Relaxed point defects in Ir2Si3S3 (R-3)

Each is one defect in a periodic cell, named by the atoms that it adds and removes. Nearby atoms may have rearranged, and its site needn't be the most stable one. Unless it was free, the lattice is the bulk crystal's, which may come from another functional.

S in place of one Ir atom (Ir15S25Si24, charge -4, atomic moments summing to 0.6 μB), loosely relaxed in r2SCAN+rVV10:
64
Lattice="-5.7385 -9.9394 0 -11.4771 0 0 0 -6.6263 -9.4907" pbc="T T T"
S -10.719 -15.17 -9.434
S -13.518 -12.943 -9.436
S -10.203 -11.657 -9.439
S -7.063 -11.504 -9.437
S -3.723 -10.259 -9.413
S -6.451 -8.01 -9.392
S -11.422 -6.635 -9.202
S -14.312 -15.775 -8.36
S -7.857 -14.445 -8.361
S -12.28 -9.626 -8.431
Ir -5.733 -13.178 -8.251
Ir -11.483 -13.261 -8.184
Ir -8.619 -8.322 -8.231
Ir -2.849 -8.291 -8.216
Si -3.767 -12.016 -7.963
Si -8.567 -10.609 -7.974
Si -4.866 -7.164 -7.95
Si -10.817 -8.209 -7.423
Si -1.29 -6.65 -7.415
Si -10.627 -5.244 -7.441
Si -9.512 -13.494 -6.935
Si -12.272 -11.466 -6.927
Si -6.927 -4.902 -6.929
Si -6.544 -12.742 -6.109
Si -2.895 -9.206 -6.084
Si -7.794 -7.852 -6.103
Ir -8.582 -11.649 -5.897
Ir -14.323 -11.524 -5.887
Ir -5.823 -6.64 -5.894
S -10.733 -10.488 -5.7
S -8.484 -4.008 -5.679
S -3.817 -5.29 -5.646
S -4.983 -11.851 -4.727
S -7.79 -9.636 -4.71
S -4.467 -8.309 -4.708
S -12.79 -8.218 -4.683
S -9.467 -6.937 -4.726
S -12.233 -4.692 -4.715
S -13.548 -11.153 -3.625
S -6.53 -6.163 -3.619
S -2.896 -2.568 -3.629
Ir -11.419 -9.917 -3.455
Ir -5.743 -9.936 -3.468
Ir -2.904 -5.022 -3.458
Ir -8.654 -4.925 -3.469
Si -9.483 -8.636 -3.291
Si -14.245 -7.34 -3.287
Si -10.733 -3.882 -3.322
Si -4.93 -5.131 -2.403
Si -7.735 -3.108 -2.405
Si -4.567 -1.679 -2.4
Si -15.248 -10.133 -2.219
Si -6.56 -8.142 -2.205
Si -1.154 -1.619 -2.226
Si -12.255 -9.384 -1.359
Si -8.709 -5.922 -1.379
Si -13.486 -4.593 -1.383
Ir -14.293 -8.316 -1.16
Ir -8.609 -8.212 -1.158
Ir -11.546 -3.373 -1.196
Ir -5.744 -3.302 -1.199
S -4.975 -7.061 -1.012
S -9.389 -2.106 -1.018
S -2.85 -0.757 -0.996

S in place of one Si atom (Ir16S25Si23, charge +2), loosely relaxed in r2SCAN+rVV10:
64
Lattice="-5.7385 -9.9394 0 -11.4771 0 0 0 -6.6263 -9.4907" pbc="T T T"
S -10.178 -11.643 -9.489
S -3.785 -10.186 -9.409
S -14.37 -15.829 -8.456
S -7.822 -14.476 -8.435
S -12.262 -9.466 -8.43
Ir -11.5 -13.231 -8.291
Ir -5.685 -13.244 -8.277
Ir -8.637 -8.342 -8.306
Ir -2.913 -8.255 -8.297
Si -8.512 -10.632 -8.055
Si -4.958 -7.166 -8.069
Si -3.765 -12.002 -8.031
Si -16.052 -14.952 -7.216
Si -10.654 -8.443 -7.207
Si -1.963 -6.431 -7.208
Si -9.505 -13.442 -7.023
Si -12.303 -11.431 -7.03
Si -6.908 -4.928 -7.043
Si -6.531 -12.693 -6.183
Si -2.95 -9.246 -6.179
Si -7.73 -7.879 -6.206
Ir -8.573 -11.633 -5.956
Ir -14.334 -11.542 -5.95
Ir -11.467 -6.628 -5.989
Ir -5.793 -6.623 -5.962
S -14.319 -13.991 -5.806
S -10.701 -10.415 -5.804
S -3.677 -5.392 -5.726
S -4.983 -11.854 -4.757
S -7.765 -9.624 -4.774
S -4.46 -8.319 -4.756
S -12.754 -8.241 -4.755
S -9.43 -6.928 -4.746
S -12.219 -4.714 -4.746
S -8.621 -12.492 -3.702
S -13.538 -11.168 -3.69
S -6.516 -6.148 -3.702
Ir -11.419 -9.926 -3.541
Ir -5.735 -9.931 -3.512
Ir -2.855 -5.012 -3.516
Ir -8.628 -4.92 -3.544
Si -10.663 -3.855 -3.358
Si -9.479 -8.677 -3.321
Si -14.27 -7.361 -3.349
Si -10.307 -11.618 -2.463
Si -4.947 -5.157 -2.458
Si -7.701 -3.12 -2.472
Si -6.905 -11.526 -2.303
Si -15.246 -10.134 -2.29
Si -6.562 -8.129 -2.284
S -13.429 -4.58 -1.485
Si -12.26 -9.378 -1.446
Si -8.691 -5.935 -1.446
Ir -14.301 -8.307 -1.214
Ir -8.59 -8.233 -1.209
Ir -11.555 -3.359 -1.239
Ir -5.697 -3.318 -1.216
S -8.576 -10.671 -1.054
S -4.965 -7.096 -1.055
S -9.482 -2.116 -1.056
S -10.723 -8.54 -0.026
S -13.491 -6.359 -0.015
S -7.022 -4.929 -0.001
S -6.507 -1.396 -0.011

S in place of one Si atom (Ir16S25Si23, charge -2), loosely relaxed in r2SCAN+rVV10:
64
Lattice="-5.7385 -9.9394 0 -11.4771 0 0 0 -6.6263 -9.4907" pbc="T T T"
S -6.51 -8.025 -9.489
S -10.173 -11.639 -9.449
S -13.638 -13.001 -9.297
S -3.832 -10.212 -9.318
S -7.821 -14.474 -8.429
S -12.286 -9.515 -8.445
S -8.644 -5.919 -8.441
Ir -5.689 -13.233 -8.306
Ir -8.638 -8.348 -8.282
Ir -2.929 -8.227 -8.255
Ir -11.493 -13.268 -8.205
Si -3.738 -11.991 -8.065
Si -8.517 -10.647 -8.055
Si -4.969 -7.174 -8.055
Si -16.06 -14.936 -7.238
Si -10.685 -8.477 -7.223
Si -1.972 -6.428 -7.231
Si -9.513 -13.44 -7.011
Si -12.326 -11.446 -7.023
Si -6.942 -4.928 -7.024
Si -6.496 -12.617 -6.231
Si -2.96 -9.246 -6.173
Si -7.751 -7.887 -6.177
Ir -8.564 -11.629 -5.953
Ir -11.473 -6.629 -6.023
Ir -5.821 -6.636 -5.954
Ir -14.339 -11.53 -5.931
S -10.706 -10.43 -5.793
S -3.715 -5.385 -5.76
S -8.618 -4.05 -5.79
S -0.743 -4.633 -4.934
S -5.01 -11.794 -4.82
S -7.78 -9.63 -4.747
S -12.738 -8.254 -4.743
S -4.456 -8.313 -4.746
S -9.45 -6.947 -4.741
S -13.546 -11.177 -3.68
S -6.476 -6.122 -3.671
S -2.836 -2.604 -3.668
Ir -2.772 -5.07 -3.644
Ir -11.403 -9.941 -3.521
Ir -5.746 -9.919 -3.503
Ir -8.648 -4.969 -3.528
Si -9.476 -8.692 -3.305
Si -14.241 -7.353 -3.32
Si -10.804 -4.155 -3.254
Si -7.719 -3.136 -2.477
Si -4.775 -5.109 -2.427
Si -4.542 -1.72 -2.449
Si -15.24 -10.136 -2.291
Si -6.556 -8.107 -2.282
Si -1.117 -1.632 -2.282
S -12.457 -5.234 -2.08
Si -12.272 -9.374 -1.429
Si -8.691 -5.937 -1.416
Ir -5.736 -3.317 -1.254
Ir -14.322 -8.334 -1.198
Ir -8.592 -8.235 -1.2
Ir -11.425 -3.28 -1.213
S -4.948 -7.101 -1.06
S -9.451 -2.07 -1.039
S -2.834 -0.762 -1.045
S -10.738 -8.536 -0.003
S -7.022 -4.929 -0.013

S in place of one Si atom (Ir16S25Si23, charge -4), loosely relaxed in r2SCAN+rVV10:
64
Lattice="-5.7385 -9.9394 0 -11.4771 0 0 0 -6.6263 -9.4907" pbc="T T T"
S -10.205 -11.636 -9.473
S -7.029 -11.511 -9.486
S -6.459 -7.992 -9.471
S -14.33 -15.81 -8.447
S -7.924 -14.341 -8.393
S -12.301 -9.576 -8.398
S -11.821 -6.637 -8.403
Ir -5.717 -13.165 -8.288
Ir -3.005 -8.411 -8.323
Ir -8.58 -8.343 -8.313
Ir -11.494 -13.25 -8.235
Si -3.745 -11.998 -8.043
Si -8.529 -10.627 -8.027
Si -4.836 -7.17 -7.97
Si -16.202 -15.091 -7.484
Si -10.712 -8.316 -7.454
Si -9.493 -13.473 -7.026
Si -12.286 -11.464 -6.98
Si -6.901 -4.887 -6.971
Si -6.547 -12.706 -6.184
Si -2.986 -9.226 -6.226
Si -7.741 -7.89 -6.191
Ir -11.344 -6.663 -5.959
Ir -8.577 -11.634 -5.939
Ir -14.333 -11.534 -5.93
Ir -5.836 -6.629 -5.929
S -10.724 -10.505 -5.747
S -3.878 -5.229 -5.678
S -8.495 -4.017 -5.734
S -12.758 -8.214 -4.783
S -12.245 -4.731 -4.809
S -5.003 -11.855 -4.748
S -7.798 -9.617 -4.736
S -4.468 -8.31 -4.736
S -9.469 -6.919 -4.713
S -13.558 -11.137 -3.681
S -6.546 -6.162 -3.657
S -2.879 -2.569 -3.675
Ir -11.423 -9.919 -3.518
Ir -5.76 -9.932 -3.474
Ir -2.892 -5.03 -3.525
Ir -8.656 -4.911 -3.498
Si -9.492 -8.668 -3.29
Si -14.244 -7.327 -3.347
Si -10.726 -3.875 -3.337
Si -7.733 -3.087 -2.451
Si -10.299 -11.613 -2.447
Si -4.915 -5.13 -2.444
Si -15.243 -10.131 -2.285
Si -6.59 -8.118 -2.256
Si -1.19 -1.614 -2.253
Si -12.257 -9.381 -1.415
Si -8.707 -5.912 -1.399
Si -13.494 -4.608 -1.433
Ir -5.749 -3.303 -1.259
Ir -14.311 -8.324 -1.224
Ir -8.62 -8.193 -1.191
Ir -11.557 -3.345 -1.212
S -4.979 -7.083 -1.055
S -9.424 -2.084 -1.06
S -2.87 -0.748 -1.014
S -3.693 -3.696 -0.056
S -10.732 -8.528 -0.006
S -13.509 -6.331 -0.002

S in place of one Si atom (Ir16S25Si23, charge -6), loosely relaxed in r2SCAN+rVV10:
64
Lattice="-5.7385 -9.9394 0 -11.4771 0 0 0 -6.6263 -9.4907" pbc="T T T"
S -10.758 -15.168 -9.476
S -13.496 -12.948 -9.464
S -10.222 -11.63 -9.449
S -7.056 -11.502 -9.449
S -6.482 -7.997 -9.447
S -11.376 -6.666 -9.389
S -14.338 -15.763 -8.373
S -12.311 -9.504 -8.398
S -7.893 -14.488 -8.348
Ir -5.757 -13.199 -8.293
Ir -3.019 -8.405 -8.295
Ir -8.609 -8.324 -8.289
Ir -11.488 -13.248 -8.213
Si -3.779 -12.028 -8.004
Si -8.563 -10.599 -7.992
Si -4.861 -7.18 -7.945
Si -10.816 -8.075 -7.56
Si -10.747 -5.332 -7.617
Si -9.476 -13.507 -7.006
Si -12.267 -11.446 -6.949
Si -6.921 -4.882 -6.931
Si -6.533 -12.733 -6.158
Si -2.976 -9.224 -6.19
Si -7.783 -7.879 -6.158
Ir -8.567 -11.655 -5.933
Ir -14.323 -11.534 -5.931
Ir -11.393 -6.635 -5.9
Ir -5.848 -6.64 -5.905
S -10.718 -10.533 -5.716
S -8.445 -4.001 -5.673
S -3.931 -5.205 -5.621
S -7.8 -9.642 -4.755
S -12.237 -4.751 -4.784
S -4.989 -11.849 -4.706
S -4.475 -8.331 -4.695
S -12.754 -8.211 -4.747
S -9.434 -6.939 -4.689
S -13.466 -11.2 -3.713
S -2.889 -2.582 -3.656
S -6.549 -6.152 -3.635
Ir -11.409 -9.927 -3.487
Ir -2.893 -5.041 -3.494
Ir -8.648 -4.915 -3.465
Ir -5.806 -9.929 -3.445
Si -9.491 -8.648 -3.273
Si -14.257 -7.355 -3.304
Si -10.717 -3.872 -3.315
Si -7.696 -3.052 -2.498
Si -10.301 -11.613 -2.41
Si -4.92 -5.122 -2.425
Si -6.637 -8.088 -2.258
Si -1.223 -1.626 -2.239
Si -15.721 -10.029 -1.733
Si -12.312 -9.398 -1.411
Si -8.722 -5.914 -1.375
Si -13.503 -4.61 -1.405
Ir -14.317 -8.277 -1.154
Ir -8.643 -8.193 -1.159
Ir -11.569 -3.355 -1.195
Ir -5.753 -3.308 -1.234
S -9.398 -2.12 -1.056
S -5.005 -7.034 -1.047
S -2.886 -0.761 -0.981
S -3.704 -3.712 -0.021

S in place of one Si atom (Ir16S25Si23, charge -1, atomic moments summing to 0.7 μB), loosely relaxed in r2SCAN+rVV10:
64
Lattice="-5.7385 -9.9394 0 -11.4771 0 0 0 -6.6263 -9.4907" pbc="T T T"
S -10.168 -11.655 -9.476
S -6.504 -8.023 -9.486
S -13.601 -13.011 -9.35
S -3.843 -10.21 -9.304
S -12.272 -9.507 -8.467
S -7.815 -14.48 -8.433
S -8.635 -5.916 -8.442
Ir -5.685 -13.248 -8.289
Ir -8.632 -8.355 -8.285
Ir -2.911 -8.228 -8.256
Ir -11.489 -13.27 -8.228
Si -3.761 -11.964 -8.057
Si -8.518 -10.656 -8.06
Si -4.956 -7.177 -8.056
Si -16.049 -14.949 -7.227
Si -10.675 -8.475 -7.226
Si -1.957 -6.431 -7.222
Si -9.506 -13.453 -7.019
Si -12.313 -11.443 -7.04
Si -6.917 -4.944 -7.034
Si -6.517 -12.686 -6.208
Si -2.943 -9.247 -6.173
Si -7.742 -7.892 -6.182
Ir -8.562 -11.646 -5.952
Ir -11.46 -6.636 -6.006
Ir -5.806 -6.645 -5.954
Ir -14.325 -11.54 -5.937
S -14.326 -13.993 -5.812
S -10.702 -10.432 -5.801
S -3.696 -5.392 -5.76
S -4.983 -11.837 -4.78
S -7.774 -9.64 -4.756
S -4.456 -8.333 -4.751
S -12.189 -4.685 -4.824
S -12.739 -8.252 -4.739
S -9.434 -6.944 -4.739
S -13.535 -11.172 -3.684
S -6.484 -6.148 -3.676
S -2.859 -2.6 -3.674
Ir -2.829 -5.062 -3.603
Ir -8.622 -4.936 -3.552
Ir -11.403 -9.941 -3.526
Ir -5.744 -9.939 -3.505
Si -10.647 -3.851 -3.385
Si -9.471 -8.693 -3.31
Si -14.261 -7.363 -3.33
Si -7.692 -3.127 -2.481
Si -4.837 -5.117 -2.433
Si -4.554 -1.717 -2.447
Si -15.242 -10.143 -2.284
Si -6.556 -8.12 -2.285
Si -1.158 -1.635 -2.294
S -12.797 -5.113 -1.837
Si -12.266 -9.379 -1.433
Si -8.689 -5.936 -1.437
Ir -11.457 -3.317 -1.289
Ir -14.319 -8.337 -1.204
Ir -8.587 -8.239 -1.206
Ir -5.739 -3.319 -1.243
S -4.953 -7.103 -1.055
S -9.446 -2.086 -1.042
S -2.838 -0.763 -1.042
S -10.729 -8.542 -0.012
S -7.022 -4.939 -0.011

S in place of one Si atom (Ir16S25Si23, charge -3, atomic moments summing to 0.8 μB), loosely relaxed in r2SCAN+rVV10:
64
Lattice="-5.7385 -9.9394 0 -11.4771 0 0 0 -6.6263 -9.4907" pbc="T T T"
S -10.202 -11.647 -9.483
S -7.026 -11.509 -9.488
S -6.451 -8.001 -9.453
S -14.379 -15.817 -8.461
S -7.929 -14.301 -8.416
S -12.263 -9.629 -8.397
Ir -5.722 -13.17 -8.291
Ir -8.592 -8.341 -8.304
Ir -2.889 -8.305 -8.305
S -11.996 -6.711 -8.294
Ir -11.494 -13.267 -8.236
Si -3.752 -11.999 -8.044
Si -8.537 -10.628 -8.033
Si -4.848 -7.154 -7.999
Si -16.212 -15.061 -7.416
Si -10.718 -8.325 -7.431
Si -9.483 -13.474 -7.035
Si -12.286 -11.488 -6.981
Si -6.91 -4.896 -6.982
Si -6.55 -12.711 -6.186
Si -2.947 -9.215 -6.205
Si -7.743 -7.882 -6.187
Ir -8.574 -11.63 -5.942
Ir -14.339 -11.531 -5.943
Ir -11.348 -6.667 -5.933
Ir -5.824 -6.628 -5.943
S -10.722 -10.519 -5.747
S -3.855 -5.248 -5.691
S -8.519 -4.015 -5.749
S -5.003 -11.857 -4.755
S -4.461 -8.308 -4.751
S -12.754 -8.222 -4.776
S -12.247 -4.723 -4.794
S -7.798 -9.616 -4.74
S -9.463 -6.914 -4.707
S -8.618 -12.504 -3.682
S -13.564 -11.145 -3.689
S -6.539 -6.16 -3.668
Ir -11.431 -9.941 -3.525
Ir -5.75 -9.932 -3.492
Ir -2.904 -5.019 -3.518
Ir -8.646 -4.914 -3.513
Si -9.499 -8.677 -3.301
Si -14.253 -7.317 -3.344
Si -10.717 -3.873 -3.34
Si -7.731 -3.094 -2.453
Si -10.299 -11.62 -2.449
Si -4.923 -5.131 -2.443
Si -15.244 -10.13 -2.286
Si -6.587 -8.121 -2.264
Si -1.174 -1.618 -2.273
Si -12.254 -9.381 -1.424
Si -8.7 -5.914 -1.409
Si -13.477 -4.594 -1.435
Ir -5.746 -3.298 -1.251
Ir -14.306 -8.322 -1.225
Ir -8.621 -8.195 -1.208
Ir -11.543 -3.342 -1.214
S -4.978 -7.091 -1.056
S -9.415 -2.08 -1.054
S -2.862 -0.744 -1.051
S -10.726 -8.535 -0.01
S -13.514 -6.324 -0.006
S -3.702 -3.646 -0.009

S in place of one Si atom (Ir16S25Si23, charge -5, atomic moments summing to 0.8 μB), loosely relaxed in r2SCAN+rVV10:
64
Lattice="-5.7385 -9.9394 0 -11.4771 0 0 0 -6.6263 -9.4907" pbc="T T T"
S -10.754 -15.17 -9.474
S -13.508 -12.939 -9.46
S -10.22 -11.635 -9.453
S -3.707 -10.287 -9.474
S -7.054 -11.503 -9.447
S -6.47 -8.008 -9.433
S -11.371 -6.671 -9.38
S -14.33 -15.773 -8.368
S -7.89 -14.478 -8.356
S -12.295 -9.532 -8.412
Ir -5.756 -13.195 -8.29
Ir -8.601 -8.334 -8.288
Ir -2.941 -8.334 -8.257
Ir -11.49 -13.25 -8.217
Si -3.781 -12.017 -7.999
Si -8.565 -10.611 -7.993
Si -4.871 -7.171 -7.957
Si -16.446 -15.258 -7.628
Si -10.811 -8.112 -7.585
Si -9.477 -13.509 -7.008
Si -12.265 -11.46 -6.94
Si -6.918 -4.879 -6.928
Si -6.539 -12.728 -6.158
Si -2.952 -9.22 -6.158
Si -7.774 -7.883 -6.164
Ir -11.471 -6.67 -5.953
Ir -8.577 -11.657 -5.928
Ir -14.323 -11.529 -5.925
Ir -5.843 -6.64 -5.91
S -10.721 -10.525 -5.713
S -8.472 -4.004 -5.692
S -3.917 -5.215 -5.625
S -12.248 -4.75 -4.772
S -4.993 -11.851 -4.706
S -7.806 -9.632 -4.747
S -4.475 -8.33 -4.695
S -12.769 -8.235 -4.721
S -9.467 -6.924 -4.73
S -13.458 -11.215 -3.716
S -2.894 -2.58 -3.655
S -6.552 -6.156 -3.642
Ir -11.414 -9.924 -3.482
Ir -2.899 -5.04 -3.485
Ir -8.65 -4.919 -3.479
Ir -5.805 -9.929 -3.445
Si -9.501 -8.644 -3.285
Si -14.274 -7.353 -3.288
Si -10.714 -3.876 -3.32
Si -7.69 -3.065 -2.501
Si -10.304 -11.614 -2.408
Si -4.927 -5.12 -2.421
Si -6.631 -8.088 -2.26
Si -1.22 -1.629 -2.244
Si -15.718 -10.035 -1.731
Si -12.314 -9.395 -1.407
Si -8.722 -5.91 -1.384
Si -13.501 -4.598 -1.4
Ir -8.642 -8.188 -1.173
Ir -11.563 -3.356 -1.202
Ir -5.75 -3.304 -1.225
Ir -14.324 -8.278 -1.143
S -9.387 -2.127 -1.059
S -5.007 -7.033 -1.044
S -2.878 -0.749 -0.987
